Relaxed surfaces of SmLi2Au3 (P4/mmm)

Miller indices refer to the conventional cell with roughly a = 3.5 Å, c = 9.3 Å. A slab's termination, or an adsorbate's site, needn't be the most stable one. Unless it was free, the lattice is the bulk crystal's, which may come from another functional.

A (103) slab (15 Au, 10 Li and 5 Sm atoms), relaxed in r2SCAN:
30
Lattice="3.4285 0 0 0 13.9827 0 0 0 25.2503" pbc="T T F"
Au 1.714 4.033 7.747
Li 0 1.28 7.837
Sm 0 6.595 7.916
Li 0 11.036 8.04
Au 1.714 13.147 8.343
Au 1.714 8.918 8.421
Au 1.714 1.384 10.052
Sm 0 3.909 10.186
Li 0 13.018 10.307
Au 1.714 6.466 10.441
Au 1.714 10.909 10.368
Li 0 8.718 10.528
Au 1.714 12.789 12.505
Sm 0 1.373 12.625
Au 1.714 8.364 12.625
Li 0 10.543 12.554
Au 1.714 3.94 12.746
Li 0 6.185 12.696
Li 0 8.011 14.722
Au 1.714 10.263 14.809
Li 0 3.711 14.944
Au 1.714 5.82 14.883
Sm 0 12.82 15.064
Au 1.714 1.362 15.198
Au 1.714 7.81 16.829
Au 1.714 3.582 16.908
Li 0 5.692 17.211
Sm 0 10.134 17.335
Li 0 1.466 17.414
Au 1.714 12.696 17.504

A (110) slab (15 Au, 10 Li and 5 Sm atoms), relaxed in r2SCAN:
30
Lattice="4.8486 0 0 0 9.4724 0 0 0 25.1572" pbc="T T F"
Sm 2.424 0 7.542
Li 2.424 3.37 7.798
Li 2.424 6.102 7.798
Au 0 1.932 7.906
Au 0 7.541 7.906
Au 0 4.736 7.99
Au 2.424 1.848 10.01
Au 2.424 7.624 10.01
Sm 0 0 10.109
Au 2.424 4.736 10.177
Li 0 3.346 10.259
Li 0 6.126 10.259
Sm 2.424 0 12.579
Au 0 1.878 12.579
Li 2.424 3.336 12.579
Au 0 4.736 12.579
Li 2.424 6.136 12.579
Au 0 7.594 12.579
Li 0 3.346 14.898
Li 0 6.126 14.898
Sm 0 0 15.048
Au 2.424 4.736 14.98
Au 2.424 1.848 15.147
Au 2.424 7.624 15.147
Au 0 4.736 17.167
Au 0 1.932 17.251
Au 0 7.541 17.251
Li 2.424 3.37 17.359
Li 2.424 6.102 17.359
Sm 2.424 0 17.615

A (213) slab (24 Au, 16 Li and 8 Sm atoms), relaxed in r2SCAN:
48
Lattice="7.6663 0 0 -1.5333 10.5301 0 0 0 25.4117" pbc="T T F"
Sm 3.401 2.47 7.811
Li 0.167 6.366 7.863
Au 1.163 0.528 8.043
Au 5.401 4.775 7.951
Li 4.727 9.721 8.127
Au 2.281 7.824 8.654
Sm -0.012 3.064 8.879
Au 2.402 5.021 8.902
Li 4.695 7.047 9.244
Au -0.585 8.52 9.188
Au 5.354 1.254 9.597
Li 1.626 10.156 9.623
Au -0.743 6.033 10.512
Li 0.167 0.173 10.558
Au 2.355 1.996 10.673
Sm 4.731 3.97 10.701
Au 3.952 9.21 10.693
Li 1.473 7.834 11.066
Au 7.095 2.47 11.806
Sm 1.488 4.657 11.844
Au 3.903 6.66 11.909
Li 6.235 8.262 11.855
Li 4.58 0.992 12.156
Au 0.689 10.108 12.269
Au 5.444 10.468 13.142
Li 3.086 9.054 13.256
Au 3.763 3.386 13.503
Li 1.431 1.785 13.557
Sm 6.179 5.39 13.567
Au 0.571 7.577 13.605
Li 6.193 2.213 14.345
Au 3.715 0.837 14.719
Sm 2.935 6.077 14.71
Au 5.312 8.05 14.738
Au 0.743 4.014 14.9
Li -0.167 9.874 14.854
Au 2.312 8.792 15.814
Li 4.507 10.42 15.789
Au 0.585 1.527 16.224
Li 2.972 2.999 16.168
Au 5.265 5.025 16.51
Sm 0.012 6.982 16.533
Au 5.385 2.222 16.758
Li 2.939 0.326 17.285
Au -1.163 9.518 17.369
Li -0.167 3.681 17.549
Au 2.266 5.271 17.461
Sm 4.266 7.577 17.601

A (213) slab (36 Au, 24 Li and 12 Sm atoms), relaxed in r2SCAN:
72
Lattice="7.6663 0 0 -1.5333 10.5301 0 0 0 30.9287" pbc="T T F"
Sm 3.407 2.583 7.821
Li 0.171 6.654 7.892
Au 5.366 4.91 8.021
Au 2.634 7.849 8.123
Au 1.126 0.658 8.172
Li 4.753 9.799 8.204
Au 2.346 5.14 8.93
Sm -0.051 3.193 9
Li 1.777 10.051 9.244
Li 4.732 7.196 9.433
Au -0.648 8.698 9.421
Au 5.33 1.34 9.674
Au -0.654 6.073 10.461
Li 1.703 7.63 10.501
Au 2.442 1.947 10.597
Sm 4.666 4.048 10.735
Li 0.1 0.349 10.783
Au 3.878 9.369 10.891
Au 0.91 9.885 11.844
Sm 1.549 4.628 11.883
Au 6.975 2.615 12.031
Au 3.85 6.779 12.006
Li 6.19 8.395 11.983
Li 4.563 1.076 12.337
Au 0.832 7.36 13.127
Li 1.649 1.593 13.304
Au 6.958 0.129 13.43
Sm 6.179 5.381 13.405
Li 3.054 9.147 13.503
Au 3.804 3.37 13.66
Li 0.1 9.643 14.521
Au 5.384 8.093 14.645
Li 6.146 2.332 14.827
Au 0.822 3.911 14.783
Sm 3.041 6.053 14.792
Au 3.76 0.869 15
Au 0.84 1.326 15.928
Sm 0.026 6.672 16.136
Au 2.245 8.815 16.146
Li 4.587 10.394 16.102
Au 5.349 4.633 16.283
Li 2.967 3.082 16.408
Au -0.738 9.356 17.269
Li 0.013 3.578 17.426
Au 5.308 2.067 17.499
Sm 4.554 7.345 17.523
Li 2.951 0.602 17.625
Au 2.234 5.366 17.802
Li 0.036 1.119 18.592
Li 4.543 4.33 18.946
Au -0.784 5.946 18.923
Au 3.757 10.11 18.898
Sm 1.518 8.097 19.046
Au 2.156 2.841 19.085
Au 6.855 3.357 20.037
Li 4.5 1.847 20.145
Sm 6.067 8.677 20.194
Au 2.158 0.248 20.332
Li 1.363 5.096 20.428
Au 3.721 6.652 20.467
Au 6.936 0.855 21.254
Au 3.714 4.027 21.508
Li 6.001 5.529 21.496
Li 1.29 2.675 21.685
Sm 3.117 9.532 21.928
Au 0.721 7.586 21.999
Li 5.98 2.927 22.725
Au 3.474 1.538 22.757
Au 0.433 4.877 22.805
Au 5.367 7.816 22.908
Li 2.895 6.072 23.037
Sm -0.34 10.143 23.108

A (215) slab (27 Au, 18 Li and 9 Sm atoms), relaxed in r2SCAN:
54
Lattice="7.6663 0 0 0 12.186 0 0 0 26.2169" pbc="T T F"
Au 6.757 7.862 7.932
Li 3.128 1.39 8.104
Sm 4.906 5.513 8.312
Li 6.204 10.55 8.691
Au 0.775 12.114 8.867
Au 2.619 3.817 9.018
Au 3.88 8.306 8.951
Sm 1.428 6.52 9.238
Li 0.035 2.441 9.331
Au 5.374 0.696 9.7
Li 3.149 11.132 9.684
Au 0.788 9.56 10.055
Au 6.853 4.828 10.356
Au 2.49 1.487 10.647
Li 4.687 3.124 10.573
Sm 6.148 7.703 10.782
Au 3.82 5.69 11.132
Li 7.634 0.228 11.269
Au 5.33 10.632 11.399
Li 1.625 3.988 11.522
Sm 3.023 8.599 11.836
Au 6.882 2.69 12.132
Li 4.613 1.061 12.316
Au 0.854 6.59 12.284
Au 2.386 11.512 12.485
Li 6 5.214 12.959
Au 3.833 3.553 13.108
Sm 0 9.646 13.108
Li 1.667 1.892 13.258
Au 5.28 7.78 13.732
Au 6.812 0.516 13.933
Li 3.053 6.045 13.901
Au 0.784 4.416 14.085
Sm 4.644 10.692 14.381
Li 6.042 3.118 14.695
Au 2.336 8.66 14.818
Li 0.032 6.878 14.948
Au 3.846 1.416 15.085
Sm 1.519 11.588 15.435
Li 2.98 3.982 15.644
Au 5.176 5.619 15.57
Au 0.813 2.277 15.86
Au 6.879 9.731 16.162
Au 2.292 6.41 16.517
Li 4.517 8.159 16.533
Li 7.631 4.665 16.886
Sm 6.238 0.586 16.979
Au 5.047 3.289 17.199
Au 6.891 7.178 17.35
Au 3.787 10.986 17.266
Li 1.462 8.742 17.526
Sm 2.76 1.593 17.904
Li 4.538 5.716 18.113
Au 0.909 11.43 18.285

A (215) slab (42 Au, 28 Li and 14 Sm atoms), relaxed in r2SCAN:
84
Lattice="7.6663 0 0 0 12.186 0 0 0 32.176" pbc="T T F"
Au 6.793 7.894 7.945
Li 3.133 1.458 8.173
Sm 4.937 5.578 8.318
Li 6.222 10.529 8.612
Au 0.765 12.177 8.854
Au 3.93 8.372 8.964
Au 2.639 3.892 9.071
Li 0.091 2.532 9.323
Sm 1.464 6.588 9.285
Au 5.484 0.699 9.59
Li 3.141 11.235 9.737
Au 0.827 9.613 10.041
Au 6.885 4.881 10.37
Li 4.761 3.112 10.478
Au 2.443 1.599 10.711
Sm 6.178 7.746 10.805
Au 3.873 5.718 11.131
Li 0.011 0.28 11.226
Au 5.35 10.64 11.309
Li 1.616 4.093 11.642
Sm 3.043 8.62 11.835
Au 6.889 2.735 12.141
Li 4.668 1.012 12.177
Au 0.847 6.644 12.379
Au 2.38 11.586 12.49
Au 3.916 3.505 12.999
Li 6.059 5.222 13.017
Sm 0.029 9.686 13.089
Li 1.59 1.997 13.37
Au 6.875 0.45 13.782
Au 5.337 7.745 13.794
Li 3.141 5.983 13.89
Au 0.79 4.514 14.27
Sm 4.608 10.605 14.309
Li 6.09 3.091 14.73
Au 3.869 1.342 14.833
Au 2.317 8.578 14.801
Li 0.011 7.006 15.177
Sm 1.548 11.577 15.461
Li 3.131 3.856 15.639
Au 5.296 5.624 15.67
Au 0.745 2.331 16.081
Au 6.921 9.598 16.095
Au 2.37 6.305 16.506
Li 4.535 8.073 16.537
Sm 6.118 0.352 16.715
Li 7.656 4.923 16.999
Au 3.797 10.586 17.343
Au 5.349 3.35 17.375
Li 1.577 8.838 17.446
Sm 3.059 1.324 17.867
Au 6.876 7.415 17.906
Li 4.526 5.946 18.286
Au 2.33 4.184 18.382
Au 0.791 11.479 18.394
Li 6.076 9.931 18.806
Sm 7.637 2.243 19.087
Li 1.607 6.707 19.159
Au 3.75 8.424 19.177
Au 5.287 0.343 19.686
Au 6.819 5.285 19.797
Au 0.778 9.194 20.036
Li 2.999 10.916 19.999
Sm 4.623 3.308 20.341
Li 6.05 7.836 20.534
Au 2.316 1.289 20.867
Au 3.793 6.211 21.045
Li 7.655 11.649 20.95
Sm 1.489 4.183 21.371
Au 5.223 10.33 21.465
Li 2.905 8.817 21.698
Au 0.781 7.048 21.807
Au 6.839 2.316 22.135
Li 4.526 0.694 22.439
Au 2.182 11.229 22.586
Sm 6.202 5.341 22.891
Li 7.575 9.397 22.853
Au 5.028 8.037 23.105
Au 3.736 3.557 23.212
Au 6.901 11.938 23.322
Li 1.444 1.4 23.564
Sm 2.729 6.351 23.858
Li 4.533 10.47 24.003
Au 0.874 4.035 24.231

A (321) slab (33 Au, 22 Li and 11 Sm atoms), relaxed in r2SCAN:
66
Lattice="10.6412 0 0 5.1181 11.0591 0 0 0 25.5939" pbc="T T F"
Au 4.738 7.636 7.837
Sm 7.488 6.484 7.975
Li 10.862 8.201 8.1
Au 12.865 6.521 8.32
Li 4.511 5.086 8.484
Au 10.282 5.503 8.574
Li 1.992 3.932 8.65
Sm 9.565 2.51 8.836
Au 6.779 3.78 9.021
Li 6.537 1.018 9.291
Au 4.281 2.582 9.415
Au 1.756 1.398 9.522
Sm 6.099 9.507 9.641
Li 9.172 10.859 9.554
Au 13.952 10.736 9.924
Au 8.886 8.157 10.019
Li 13.858 7.934 10.272
Au 11.454 9.49 10.293
Au 5.784 6.517 10.54
Li 11.428 6.729 10.721
Au 3.198 5.149 10.829
Au 11.243 3.878 11.022
Sm 8.506 5.199 10.959
Au 7.884 2.231 11.376
Li 5.492 3.814 11.499
Au 5.334 0.924 11.706
Li 3.018 2.55 11.787
Sm 10.63 1.041 11.852
Au 7.865 10.75 11.942
Au 4.579 9.103 12.323
Li 12.784 10.657 12.42
Li 10.267 9.407 12.654
Sm 7.327 7.911 12.797
Au 12.648 7.911 12.797
Li 4.387 6.415 12.94
Li 12.512 5.165 13.174
Au 10.076 6.718 13.271
Sm 9.548 3.722 13.742
Au 6.79 5.072 13.652
Li 6.518 2.213 13.807
Au 4.202 3.839 13.888
Li 4.044 0.949 14.095
Au 1.653 2.532 14.218
Au 8.935 0.885 14.572
Sm 6.149 10.623 14.635
Au 11.457 10.673 14.765
Li 13.868 9.093 14.873
Au 8.87 9.305 15.054
Au 3.2 6.332 15.301
Li 11.438 7.887 15.322
Au 5.769 7.665 15.575
Au 11.343 5.085 15.669
Li 5.482 4.963 16.04
Sm 8.555 6.315 15.953
Au 7.781 3.365 16.072
Au 5.256 2.18 16.179
Li 2.999 3.745 16.303
Au 2.758 0.982 16.573
Sm 10.613 2.253 16.757
Li 7.545 0.831 16.944
Au 15.014 10.319 17.02
Li 10.144 10.736 17.11
Au 12.431 9.301 17.274
Li 3.793 7.621 17.494
Sm 7.167 9.338 17.619
Au 9.916 8.186 17.757

A (321) slab (51 Au, 34 Li and 17 Sm atoms), relaxed in r2SCAN:
102
Lattice="10.6412 0 0 5.1181 11.0591 0 0 0 31.2707" pbc="T T F"
Au 4.711 7.626 7.785
Sm 7.44 6.469 7.961
Li 10.838 8.216 8.043
Au 12.828 6.507 8.235
Au 10.24 5.486 8.532
Li 4.461 5.105 8.587
Li 1.976 3.956 8.759
Sm 9.576 2.502 8.865
Au 6.749 3.761 8.996
Li 6.528 1.009 9.273
Au 4.261 2.57 9.41
Li 9.154 10.858 9.547
Au 1.737 1.409 9.554
Sm 6.076 9.522 9.586
Au 8.869 8.153 9.943
Au 13.93 10.742 9.91
Li 13.827 7.97 10.144
Au 11.422 9.502 10.253
Au 5.718 6.533 10.555
Li 11.4 6.722 10.585
Sm 8.457 5.168 10.936
Au 3.124 5.258 10.945
Au 11.222 3.912 11.104
Au 7.872 2.22 11.388
Li 5.425 3.799 11.483
Au 5.336 0.928 11.697
Li 3.003 2.581 11.78
Sm 10.605 0.993 11.873
Au 7.88 10.767 11.951
Au 4.582 9.052 12.248
Li 12.764 10.603 12.443
Au 12.673 7.826 12.624
Sm 7.349 7.928 12.676
Li 10.317 9.409 12.665
Au 10.139 6.619 13.038
Li 4.368 6.374 13.121
Li 12.546 5.151 13.42
Au 6.747 4.958 13.571
Sm 9.571 3.665 13.737
Li 6.568 2.152 13.88
Au 4.23 3.718 14
Li 4.101 0.905 14.146
Au 1.702 2.457 14.164
Au 8.933 0.777 14.558
Sm 6.215 10.521 14.618
Li 13.897 9.012 14.81
Au 11.532 10.602 14.939
Au 9.009 9.298 15.042
Li 11.432 7.805 15.138
Au 5.641 7.589 15.301
Au 3.111 6.337 15.635
Sm 8.432 6.337 15.635
Au 11.223 5.085 15.969
Li 5.432 4.869 16.133
Au 7.854 3.376 16.229
Au 5.332 2.072 16.332
Li 2.967 3.661 16.461
Au 2.813 0.837 16.712
Sm 10.648 2.153 16.653
Li 7.645 0.709 17.125
Au 15.162 10.216 17.106
Au 12.633 8.956 17.271
Li 10.296 10.521 17.391
Sm 7.293 9.009 17.534
Au 10.117 7.716 17.7
Li 4.318 7.523 17.85
Au 6.725 6.054 18.233
Li 12.496 6.3 18.15
Li 6.547 3.265 18.606
Sm 9.514 4.745 18.594
Au 4.191 4.847 18.646
Li 4.1 2.071 18.828
Au 12.282 3.622 19.023
Au 8.984 1.907 19.319
Sm 1.14 0.621 19.398
Li 13.861 10.093 19.49
Au 6.41 0.687 19.574
Li 11.438 8.874 19.788
Au 8.992 10.453 19.883
Au 5.642 8.762 20.167
Au 13.74 7.416 20.325
Sm 8.407 7.505 20.335
Li 5.464 5.951 20.685
Au 11.145 6.141 20.715
Au 5.442 3.172 21.018
Li 3.036 4.704 21.126
Au 7.995 4.52 21.327
Au 2.934 1.932 21.361
Au 10.008 0.205 21.717
Li 7.709 1.815 21.724
Sm 10.787 3.152 21.685
Au 12.603 10.103 21.86
Li 5.218 0.605 21.997
Au 10.115 8.913 22.275
Sm 7.288 10.172 22.405
Li 4.246 8.717 22.512
Au 6.624 7.188 22.739
Li 12.403 7.569 22.684
Au 4.036 6.167 23.035
Li 6.026 4.458 23.227
Sm 9.424 6.205 23.31
Au 12.153 5.048 23.486

A (211) slab (21 Au, 14 Li and 7 Sm atoms), relaxed in r2SCAN:
42
Lattice="7.6663 0 0 -3.0665 9.5957 0 0 0 25.6172" pbc="T T F"
Au -0.289 7.846 7.921
Li 4.847 4.072 8.102
Sm 4.987 0.216 8.23
Au -0.454 5.129 8.523
Au -0.745 2.404 8.93
Li 1.791 6.52 8.882
Li 1.706 3.752 9.23
Sm 1.502 0.4 9.47
Au 3.822 8.013 9.674
Au 3.882 2.34 10.039
Au 3.811 5.253 10.179
Li -1.437 6.738 10.307
Au 0.835 8.448 10.763
Li 6.184 4.067 10.92
Au 0.936 5.535 11.212
Sm 6.201 0.786 11.351
Au 0.907 2.678 11.585
Li 2.997 7.092 12.093
Au -2.184 8.574 12.201
Li 3.02 4.287 12.492
Sm 3.067 0.98 12.809
Au 5.366 5.778 12.809
Li 0.047 7.269 13.125
Au 5.251 2.982 13.416
Li 0.07 4.463 13.524
Au 2.16 8.878 14.032
Sm -0.068 1.174 14.266
Au 2.131 6.021 14.405
Li 4.549 7.488 14.697
Au 2.231 3.108 14.854
Li 4.504 4.818 15.311
Au -0.744 6.302 15.438
Au -0.815 9.215 15.578
Au -0.755 3.543 15.943
Sm 4.631 1.56 16.147
Li 1.361 7.803 16.387
Li 1.275 5.036 16.735
Au 3.811 9.152 16.687
Au 3.52 6.427 17.094
Sm 1.146 1.744 17.387
Li -1.781 7.484 17.515
Au 3.356 3.71 17.696

A (211) slab (33 Au, 22 Li and 11 Sm atoms), relaxed in r2SCAN:
66
Lattice="7.6663 0 0 -3.0665 9.5957 0 0 0 31.6715" pbc="T T F"
Au -0.296 7.777 7.895
Li 4.825 4.048 8.054
Sm 5.008 0.112 8.206
Au -0.436 5.048 8.464
Au -0.736 2.323 8.887
Li 1.755 6.454 8.991
Sm 1.525 0.361 9.429
Li 1.686 3.71 9.377
Au 3.855 7.939 9.63
Au 3.934 2.277 9.961
Au 3.81 5.186 10.166
Li -1.411 6.7 10.222
Li 6.211 4.026 10.8
Au 0.843 8.387 10.778
Sm 6.257 0.691 11.334
Au 0.856 5.537 11.361
Au 0.826 2.717 11.735
Li 3.04 7.021 12.092
Au -2.116 8.538 12.14
Li 3.038 4.312 12.519
Sm 3.074 0.994 12.688
Au 5.457 5.745 12.679
Au 5.398 2.957 13.211
Li 0.048 7.256 13.342
Li 0.024 4.533 13.807
Au 2.262 8.829 13.984
Sm 0.036 1.215 14.311
Au 2.234 6.055 14.565
Li 4.669 7.506 14.673
Au 2.272 3.235 14.859
Li 4.657 4.774 15.152
Au -0.753 9.066 15.34
Sm 4.6 1.47 15.836
Au -0.767 6.268 15.836
Au -0.78 3.47 16.332
Li 1.476 7.762 16.519
Au 3.861 9.3 16.813
Li 1.464 5.029 16.999
Au 3.899 6.48 17.107
Sm 1.497 1.725 17.361
Au 3.871 3.707 17.688
Li -1.558 8.003 17.864
Li -1.581 5.279 18.329
Au 0.736 9.579 18.461
Sm 6.125 1.946 18.984
Au 0.676 6.79 18.993
Li 3.095 8.223 19.152
Au 0.583 3.998 19.531
Li 3.093 5.514 19.579
Au 0.707 0.223 19.937
Sm 2.943 2.249 20.338
Au 5.277 6.998 20.311
Au 5.29 4.149 20.894
Li -0.078 8.51 20.872
Li -0.123 5.836 21.45
Au 2.323 7.35 21.506
Au 5.266 0.663 21.711
Au 2.278 4.596 22.041
Sm 0.009 2.579 22.242
Li 4.447 8.826 22.294
Li 4.378 6.082 22.68
Au 2.27 0.617 22.785
Au -1.097 7.488 23.207
Sm 4.192 2.828 23.465
Li 1.309 8.487 23.618
Au -1.237 4.759 23.776

A (205) slab (54 Au, 36 Li and 18 Sm atoms), relaxed in r2SCAN:
108
Lattice="3.4285 0 0 0 51.0986 0 0 0 26.9324" pbc="T T F"
Au 1.714 4.714 7.763
Sm 0 7.286 7.818
Au 1.714 9.637 8.003
Li 0 1.872 8.135
Li 0 27.164 8.115
Li 0 23.17 8.673
Li 0 48.822 8.679
Au 1.714 25.285 8.813
Au 1.714 50.935 8.82
Sm 0 18.758 8.947
Au 1.714 41.837 8.943
Sm 0 44.402 8.917
Au 1.714 16.194 9.072
Au 1.714 21.119 9.243
Au 1.714 46.759 9.233
Li 0 13.612 9.342
Li 0 39.059 9.286
Li 0 34.857 9.865
Au 1.714 11.56 9.987
Au 1.714 36.998 9.971
Au 1.714 27.847 10.115
Sm 0 30.357 10.087
Sm 0 4.706 10.21
Li 0 9.492 10.155
Au 1.714 2.189 10.34
Au 1.714 7.249 10.36
Au 1.714 32.749 10.429
Li 0 25.398 10.75
Li 0 50.985 10.791
Au 1.714 23.278 11.003
Au 1.714 48.893 11.025
Li 0 21.123 11.359
Sm 0 41.905 11.386
Au 1.714 44.475 11.446
Li 0 46.727 11.351
Sm 0 16.314 11.509
Au 1.714 18.88 11.474
Au 1.714 39.365 11.48
Au 1.714 13.764 11.644
Li 0 37.052 11.935
Li 0 11.513 12.067
Au 1.714 34.952 12.169
Au 1.714 9.357 12.306
Li 0 32.783 12.514
Li 0 7.201 12.587
Au 1.714 30.533 12.638
Sm 0 27.994 12.737
Au 1.714 4.991 12.787
Sm 0 2.426 12.899
Au 1.714 25.41 12.894
Au 1.714 50.957 12.995
Li 0 23.167 13.194
Li 0 48.726 13.225
Au 1.714 21.01 13.466
Au 1.714 46.559 13.466
Li 0 18.852 13.738
Li 0 44.393 13.708
Au 1.714 42.162 13.937
Au 1.714 16.61 14.038
Sm 0 39.594 14.033
Au 1.714 37.029 14.146
Sm 0 14.026 14.196
Au 1.714 11.487 14.295
Li 0 34.819 14.346
Li 0 9.237 14.418
Au 1.714 32.662 14.626
Au 1.714 7.068 14.763
Li 0 30.507 14.865
Li 0 4.968 14.997
Au 1.714 28.256 15.288
Sm 0 25.706 15.423
Sm 0 0.115 15.547
Au 1.714 2.655 15.452
Au 1.714 23.14 15.458
Au 1.714 48.643 15.487
Li 0 20.897 15.574
Li 0 46.391 15.581
Au 1.714 18.741 15.929
Au 1.714 44.226 15.908
Li 0 42.133 16.141
Li 0 16.621 16.182
Au 1.714 9.271 16.503
Au 1.714 34.771 16.572
Au 1.714 39.83 16.592
Sm 0 37.314 16.723
Sm 0 11.663 16.845
Au 1.714 14.173 16.818
Li 0 32.528 16.777
Au 1.714 30.46 16.945
Au 1.714 5.022 16.961
Li 0 7.163 17.068
Li 0 2.961 17.646
Li 0 28.408 17.591
Au 1.714 20.901 17.69
Au 1.714 46.359 17.7
Au 1.714 25.826 17.861
Au 1.714 0.183 17.989
Sm 0 23.261 17.986
Sm 0 48.717 18.015
Au 1.714 16.735 18.119
Au 1.714 42.183 18.112
Li 0 18.849 18.259
Li 0 44.296 18.254
Li 0 14.856 18.818
Li 0 40.148 18.797
Au 1.714 32.383 18.93
Sm 0 34.734 19.114
Au 1.714 37.306 19.17

A (214) slab (54 Au, 36 Li and 18 Sm atoms), relaxed in r2SCAN:
108
Lattice="11.6938 0 0 -4.0208 14.7961 0 0 0 27.0434" pbc="T T F"
Li 7.046 1.825 8.04
Au 2.615 10.963 8.133
Au 4.625 3.646 8.175
Li 4.913 9.095 8.219
Sm 1.807 4.863 8.316
Sm -0.116 12.38 8.338
Au 4.84 14.746 8.29
Au -0.574 6.532 8.819
Au -2.504 14.076 8.802
Li 11.1 1.396 8.926
Li 4.994 12.21 8.931
Li 9.281 8.704 9.014
Li 6.806 5.044 9.112
Au 2.242 14.031 9.087
Au 4.041 6.618 9.185
Sm 1.591 8.416 9.308
Sm 3.781 1.043 9.372
Au 8.997 3.268 9.422
Au 7.126 10.448 9.404
Au 1.457 2.736 10.25
Au 6.784 13.695 10.204
Au 8.835 6.162 10.328
Au -0.574 10.265 10.26
Li -0.647 4.45 10.543
Li 6.82 8.049 10.452
Li -2.707 12.005 10.464
Li 8.799 0.865 10.572
Au 6.556 2.613 10.593
Au 4.727 10.069 10.69
Sm 2.079 11.565 10.927
Sm 4.004 4.178 10.975
Au 1.49 5.931 11.213
Au -0.468 13.299 11.271
Li 1.236 0.119 11.369
Li -0.822 7.579 11.366
Au 8.843 9.476 11.649
Au 10.908 1.989 11.713
Au 6.507 5.735 11.876
Au 4.543 13.128 11.862
Li 8.816 3.952 12.013
Li 6.831 11.467 11.975
Sm 5.996 0.06 12.134
Sm 3.945 7.51 12.082
Au 1.337 8.994 12.311
Au 3.388 1.55 12.37
Li 1.316 3.558 12.821
Li -0.665 10.965 12.845
Li 8.663 7.044 12.943
Li 6.711 14.373 12.969
Au -0.715 5.451 13.07
Au 6.504 8.869 13.149
Au -2.682 12.801 13.114
Au 8.546 1.413 13.187
Sm 6.031 3.228 13.522
Sm 4.021 10.626 13.522
Au 3.516 5.042 13.857
Au -0.97 8.451 13.929
Au 1.538 12.383 13.895
Au 1.084 1.005 13.973
Li 1.331 6.879 14.075
Li -0.622 14.208 14.1
Li 10.747 2.898 14.222
Li 8.706 10.287 14.198
Au 8.674 4.905 14.673
Au 6.705 12.258 14.732
Sm 6.066 6.396 14.91
Li 3.247 2.503 15.03
Sm 4.097 13.742 14.962
Li 1.21 9.785 15.069
Au 5.556 0.721 15.167
Au 3.499 8.124 15.182
Au 1.154 4.467 15.331
Au -0.801 11.776 15.395
Li -0.868 6.337 15.674
Li -2.83 13.672 15.677
Au 10.572 0.525 15.831
Au 8.509 7.953 15.773
Sm 8.059 2.277 16.069
Sm 5.962 9.687 16.117
Au 3.315 11.182 16.354
Li 1.015 2.005 16.501
Au 5.507 3.843 16.451
Li 3.264 5.591 16.471
Li -0.945 9.247 16.579
Li 1.221 13.202 16.592
Au 3.227 0.294 16.716
Au 10.606 3.72 16.794
Au 1.258 7.556 16.839
Au 8.616 10.986 16.783
Au 3.065 3.188 17.621
Au 0.916 10.804 17.64
Sm 8.282 5.412 17.672
Sm 6.451 12.836 17.736
Li 5.256 1.412 17.931
Au 4 14.634 17.858
Au 5.8 7.221 17.956
Li -1.24 12.548 18.029
Li 0.963 5.06 18.117
Li 3.047 9.042 18.112
Au -1.148 7.176 18.241
Au -3.078 14.719 18.225
Sm 10.256 1.592 18.727
Sm 8.158 8.872 18.706
Au 3.202 6.505 18.753
Li 3.128 12.157 18.825
Au 7.437 2.809 18.868
Au 5.427 10.289 18.91
Li 5.016 4.631 19.004

A (212) slab (48 Au, 32 Li and 16 Sm atoms), relaxed in r2SCAN with the first 34 atoms held:
96
Lattice="10.0737 0 0 -2.3337 15.154 0 0 0 27.1298" pbc="T T F"
Au 3.554 5.977 11.515
Au 2.388 13.554 11.515
Li 5.499 3.95 11.799
Li 4.332 11.527 11.799
Au 7.371 1.911 12.106
Au 6.204 9.488 12.106
Li 8.075 7.449 12.414
Li 6.908 15.026 12.414
Au -0.054 5.421 12.697
Au -1.221 12.998 12.697
Sm 2.334 3.462 12.836
Sm 1.167 11.039 12.836
Au 4.721 1.503 12.974
Au 3.554 9.08 12.974
Li 5.499 7.052 13.257
Li 4.332 14.629 13.257
Au 7.371 5.013 13.565
Au 6.204 12.59 13.565
Li 9.242 2.975 13.872
Li 8.075 10.552 13.872
Au 1.113 0.947 14.156
Au -0.054 8.524 14.156
Sm 2.334 6.565 14.294
Sm 1.167 14.142 14.294
Au 4.721 4.605 14.433
Au 3.554 12.182 14.433
Li 6.666 2.578 14.716
Li 5.499 10.155 14.716
Au 8.537 0.539 15.024
Au 7.371 8.116 15.024
Li -0.832 6.077 15.331
Li -1.999 13.654 15.331
Au 1.113 4.05 15.615
Au -0.054 11.627 15.615
Au 6.381 0.148 8.114
Li 6.033 13.327 8.203
Sm 1.181 1.424 8.408
Li 7.392 5.428 8.359
Sm -0.011 9.131 8.419
Au 8.925 3.283 8.536
Au 7.757 11.056 8.539
Au 2.44 7.348 8.838
Au 1.378 15.004 8.784
Li 3.24 12.894 8.907
Li 4.389 5.209 9.045
Au 6.195 3.172 9.309
Au 5.063 10.934 9.397
Li 6.897 8.787 9.58
Li 8.125 1.093 9.692
Sm 1.012 4.863 9.727
Sm -0.072 12.512 9.703
Au 3.386 2.838 9.925
Au 8.867 6.918 9.943
Au 2.256 10.444 9.925
Au 7.732 14.403 9.992
Li 4.327 8.471 10.404
Li 5.552 0.822 10.483
Au 6.216 6.381 10.652
Au 5.084 13.833 10.728
Li 8.079 4.287 10.993
Li 6.968 11.867 11.023
Au 0.039 2.266 11.174
Au -1.13 9.863 11.162
Sm 2.399 0.343 11.413
Sm 1.199 7.917 11.415
Sm 3.435 2.107 15.717
Sm 2.302 9.687 15.715
Au 5.795 0.183 15.956
Au 4.63 7.741 15.967
Li 6.607 5.737 16.106
Li 5.495 13.317 16.137
Au 8.49 3.771 16.402
Au 7.358 11.223 16.478
Li 0.282 1.628 16.646
Li -0.827 9.133 16.726
Au 5.842 3.201 17.138
Au 1.244 7.16 17.205
Au 4.708 10.685 17.187
Au 0.115 14.766 17.205
Li 7.783 1.356 17.438
Sm 3.572 5.092 17.427
Sm 2.489 12.741 17.403
Li 6.677 8.817 17.549
Au 8.511 6.67 17.733
Au 7.379 14.432 17.82
Li -0.888 12.395 18.085
Li 0.261 4.71 18.223
Au 2.123 2.6 18.346
Au 1.061 10.256 18.292
Au 5.817 6.548 18.591
Au 4.649 14.321 18.594
Sm 4.654 1.026 18.722
Sm 3.511 8.473 18.711
Li 6.183 12.176 18.771
Li 7.542 4.277 18.927
Au 9.527 2.302 19.016
